Relaxed crystal structures

Hf2Fe7 (C2/m), relaxed in r2SCAN:
{"group": "C2/m", "cell": {"a": 4.814, "b": 8.399, "c": 6.325, "beta": 105.26}, "sites": [["Hf", "4i", 0.4108, 0, 0.7418], ["Fe", "2a", 0, 0, 0], ["Fe", "4e", 0.25, 0.25, 0], ["Fe", "8j", 0.1206, 0.1652, 0.3465]]}

Fe3Co5 (P4/mmm), relaxed in r2SCAN:
{"group": "P4/mmm", "cell": {"a": 2.827, "c": 11.316}, "sites": [["Co", "1a", 0, 0, 0], ["Fe", "1b", 0, 0, 0.5], ["Fe", "2g", 0, 0, 0.2481], ["Co", "2h", 0.5, 0.5, 0.1247], ["Co", "2h", 0.5, 0.5, 0.375]]}
